Relaxed structures: Ge/Si0.3125Ge0.6875 on Si0.3125Ge0.6875(001)

Each layer is strained to the substrate's lattice, and an alloy is one quasirandom cell.

A superlattice of the two layers (Ge82Si14), relaxed in r2SCAN:
96
Lattice="7.8941 0 0 0 7.8941 0 0 0 33.8157" pbc="T T T"
Ge 0 0.004 0.739
Ge 3.947 0.024 0.699
Ge 0.005 3.943 0.726
Ge 3.941 3.923 0.691
Ge 1.984 0.005 2.146
Ge 5.91 0.005 2.145
Ge 1.981 3.942 2.142
Ge 5.912 3.943 2.132
Ge 1.977 1.975 3.571
Ge 5.917 1.976 3.568
Ge 1.979 5.919 3.563
Ge 5.915 5.918 3.56
Ge 0 1.974 4.99
Ge 3.947 1.974 4.996
Ge 0 5.92 4.984
Ge 3.947 5.92 4.992
Ge 3.948 -0.001 6.417
Ge 0 3.949 6.414
Ge 3.947 3.948 6.417
Ge -0.001 7.893 6.413
Ge 1.973 0 7.841
Ge 5.921 -0.001 7.841
Ge 1.973 3.947 7.841
Ge 5.921 3.947 7.841
Ge 1.974 1.974 9.266
Ge 5.92 1.973 9.265
Ge 1.975 5.92 9.267
Ge 5.92 5.921 9.265
Ge 3.948 1.974 10.693
Ge 7.893 1.974 10.689
Ge 3.948 5.92 10.693
Ge 7.893 5.92 10.688
Ge 3.947 0 12.119
Ge 3.949 3.947 12.122
Ge 7.893 3.948 12.112
Ge 0 7.893 12.11
Ge 1.968 0 13.538
Ge 5.926 0 13.539
Ge 1.968 3.947 13.538
Ge 5.927 3.947 13.547
Ge 1.966 1.974 14.958
Ge 5.929 1.968 14.967
Ge 1.96 5.92 14.961
Ge 5.935 5.926 14.97
Ge 0.005 1.969 16.409
Ge 3.943 1.971 16.369
Ge 0.005 5.924 16.424
Ge 3.943 5.924 16.367
Si 0.026 0.01 17.8
Ge 3.92 0 17.797
Si 0 3.937 17.779
Ge 3.947 3.947 17.784
Si 1.949 0.009 19.165
Ge 5.947 0.007 19.168
Ge 1.941 3.939 19.174
Ge 5.953 3.94 19.177
Ge 1.988 1.942 20.587
Ge 5.904 1.968 20.612
Ge 5.935 5.926 20.585
Ge 1.958 5.953 20.55
Ge 0.004 1.943 22.021
Si 3.941 1.969 21.98
Ge 3.936 5.925 21.972
Ge 0.011 5.953 22.007
Ge 3.941 0.027 23.378
Ge 3.936 3.92 23.372
Ge 0.01 3.957 23.398
Si 0.005 7.886 23.404
Ge 1.946 0.003 24.804
Ge 1.974 3.944 24.828
Ge 5.919 3.971 24.802
Ge 5.946 7.869 24.779
Si 1.937 1.969 26.186
Ge 5.959 1.964 26.192
Si 1.991 5.925 26.18
Si 5.904 5.93 26.185
Ge 3.917 1.963 27.526
Si 3.943 5.932 27.503
Si 0.032 1.969 27.578
Ge 0.006 5.925 27.555
Si 0.031 0.024 28.93
Si 0.006 3.922 28.906
Ge 3.943 3.978 28.893
Ge 3.916 7.862 28.924
Si 1.951 0 30.301
Ge 5.945 0.006 30.292
Ge 1.95 3.947 30.299
Ge 5.946 3.941 30.29
Ge 2 1.946 31.706
Ge 5.893 1.973 31.73
Ge 1.958 5.947 31.69
Ge 5.935 5.921 31.704
Ge 0.004 1.969 33.121
Si 3.941 1.969 33.114
Ge 0.004 5.926 33.135
Ge 3.943 5.925 33.104
